Relaxed structures: P63/mmc V2AlC(0001) on R-3m HgIn(01-12)

10 cells of V2AlC(0001) on 4 of HgIn(01-12), with [1-100] along [01-1-1]; the film is strained by +1.9% and −3.4% in the plane and +0.5% along its normal. The learned potential PET-MAD placed the film on the substrate, for up to three pairs of terminations. DFT then relaxed up to 6 Å on each side of the interface, with the rest of the substrate held and the rest of the film rigid, and the same atoms of each slab alone.

The interface (20 Al, 20 C, 20 Hg, 20 In and 40 V atoms), relaxed in r2SCAN+rVV10:
120
Lattice="0 4.8161 0 -14.6798 0 0 0 0 38.4" pbc="T T F"
Hg -14.666 4.582 6.825
Hg -10.996 4.582 6.825
Hg -7.326 4.582 6.825
Hg -3.656 4.582 6.825
In -12.831 2.176 7.145
In -9.161 2.176 7.145
In -5.491 2.176 7.145
In -1.821 2.176 7.145
Hg -12.856 0.672 9.787
Hg -9.186 0.672 9.787
Hg -5.516 0.672 9.787
Hg -1.846 0.672 9.787
In -11.016 3.109 9.873
In -7.346 3.109 9.873
In -3.676 3.109 9.873
In -0.006 3.109 9.873
Hg -11.01 2.019 12.632
Hg -7.34 2.019 12.632
Hg -3.67 2.019 12.632
Hg 0 2.019 12.632
In -12.845 4.428 12.632
In -9.175 4.428 12.632
In -5.505 4.428 12.632
In -1.835 4.428 12.632
In -0.022 1 15.408
In -3.795 1.088 15.443
Hg -1.921 3.441 15.389
Hg -12.812 3.472 15.4
In -10.96 1.13 15.465
In -7.399 1.167 15.474
Hg -9.175 3.584 15.496
Hg -5.608 3.56 15.468
Hg -7.38 0.087 18.22
Hg -11.03 0.274 18.231
Hg -3.692 0.417 18.235
Hg -0.046 0.632 18.235
In -9.176 2.479 18.185
In -5.583 2.573 18.189
In -12.94 2.943 18.203
In -1.823 3.045 18.206
V -7.479 1.602 20.548
V -13.354 1.564 20.591
V -10.43 1.598 20.582
V -4.542 1.59 20.595
V -1.618 1.556 20.578
V -11.896 3.983 20.596
V -8.965 4.016 20.553
V -5.999 4.011 20.567
V -3.079 3.973 20.593
V -0.141 3.969 20.57
C -7.485 3.232 21.634
C -11.892 0.798 21.68
C -8.952 0.824 21.65
C -6.016 0.819 21.662
C -3.075 0.789 21.681
C -0.147 0.781 21.673
C -13.362 3.192 21.685
C -10.418 3.221 21.669
C -4.549 3.212 21.681
C -1.607 3.188 21.677
V -13.358 0.004 22.825
V -10.412 0.022 22.812
V -7.487 0.028 22.798
V -4.554 0.017 22.819
V -1.61 0 22.823
V -11.881 2.42 22.824
V -8.943 2.437 22.801
V -6.029 2.434 22.808
V -3.083 2.414 22.825
V -0.146 2.405 22.823
Al -13.356 1.66 24.978
Al -10.42 1.66 24.978
Al -7.484 1.66 24.978
Al -4.548 1.66 24.978
Al -1.613 1.66 24.978
Al -11.888 4.068 24.978
Al -8.952 4.068 24.978
Al -6.016 4.068 24.978
Al -3.08 4.068 24.978
Al -0.144 4.068 24.978
V -13.356 0.035 27.135
V -10.42 0.035 27.135
V -7.484 0.035 27.135
V -4.548 0.035 27.135
V -1.612 0.035 27.135
V -11.888 2.443 27.135
V -8.952 2.443 27.135
V -6.016 2.443 27.135
V -3.08 2.443 27.135
V -0.144 2.443 27.135
C -11.887 0.829 28.276
C -8.952 0.829 28.276
C -6.016 0.829 28.276
C -3.08 0.829 28.276
C -0.144 0.829 28.276
C -13.355 3.237 28.276
C -10.42 3.237 28.276
C -7.484 3.237 28.276
C -4.548 3.237 28.276
C -1.612 3.237 28.276
V -13.355 1.622 29.406
V -10.419 1.622 29.406
V -7.483 1.622 29.406
V -4.547 1.622 29.406
V -1.611 1.622 29.406
V -11.887 4.03 29.406
V -8.951 4.03 29.406
V -6.015 4.03 29.406
V -3.079 4.03 29.406
V -0.143 4.03 29.406
Al -13.354 0 31.612
Al -10.418 0 31.612
Al -7.482 0 31.612
Al -4.546 0 31.612
Al -1.61 0 31.612
Al -11.886 2.408 31.612
Al -8.95 2.408 31.612
Al -6.014 2.408 31.612
Al -3.078 2.408 31.612
Al -0.142 2.408 31.612

The strained slab of P63/mmc V2AlC(0001) alone (20 Al, 20 C and 40 V atoms), relaxed in r2SCAN+rVV10:
80
Lattice="0 4.8161 0 -14.6798 0 0 0 0 25.6" pbc="T T F"
V -13.358 1.584 7.289
V -10.42 1.585 7.289
V -7.485 1.585 7.289
V -4.549 1.585 7.289
V -1.613 1.586 7.289
V -11.889 3.994 7.289
V -8.954 3.992 7.289
V -6.017 3.994 7.289
V -3.081 3.992 7.289
V -0.144 3.993 7.289
C -11.889 0.808 8.347
C -8.952 0.807 8.348
C -6.017 0.807 8.348
C -3.081 0.807 8.348
C -0.145 0.807 8.348
C -13.356 3.215 8.348
C -10.421 3.215 8.348
C -7.485 3.215 8.348
C -4.549 3.215 8.348
C -1.613 3.215 8.348
V -13.357 0.022 9.509
V -10.421 0.022 9.509
V -7.485 0.021 9.509
V -4.549 0.021 9.509
V -1.613 0.021 9.508
V -11.889 2.429 9.509
V -8.953 2.43 9.509
V -6.017 2.43 9.508
V -3.081 2.43 9.509
V -0.145 2.43 9.509
Al -13.357 1.658 11.678
Al -10.421 1.658 11.678
Al -7.485 1.658 11.678
Al -4.549 1.658 11.678
Al -1.613 1.658 11.678
Al -11.889 4.066 11.678
Al -8.953 4.066 11.678
Al -6.017 4.066 11.678
Al -3.081 4.066 11.678
Al -0.145 4.066 11.678
V -13.356 0.033 13.834
V -10.42 0.033 13.834
V -7.484 0.033 13.834
V -4.548 0.033 13.834
V -1.612 0.033 13.834
V -11.888 2.441 13.834
V -8.952 2.441 13.834
V -6.016 2.441 13.834
V -3.08 2.441 13.834
V -0.144 2.441 13.834
C -11.888 0.827 14.976
C -8.952 0.827 14.976
C -6.016 0.827 14.976
C -3.08 0.827 14.976
C -0.144 0.827 14.976
C -13.356 3.235 14.976
C -10.42 3.235 14.976
C -7.484 3.235 14.976
C -4.548 3.235 14.976
C -1.612 3.235 14.976
V -13.355 1.62 16.105
V -10.419 1.62 16.105
V -7.483 1.62 16.105
V -4.547 1.62 16.105
V -1.611 1.62 16.105
V -11.887 4.028 16.105
V -8.951 4.028 16.105
V -6.015 4.028 16.105
V -3.079 4.028 16.105
V -0.143 4.028 16.105
Al -11.886 2.406 18.312
Al -8.95 2.406 18.312
Al -6.014 2.406 18.312
Al -3.078 2.406 18.312
Al -0.142 2.406 18.312
Al -13.354 4.814 18.312
Al -10.418 4.814 18.312
Al -7.482 4.814 18.312
Al -4.546 4.814 18.312
Al -1.61 4.814 18.312
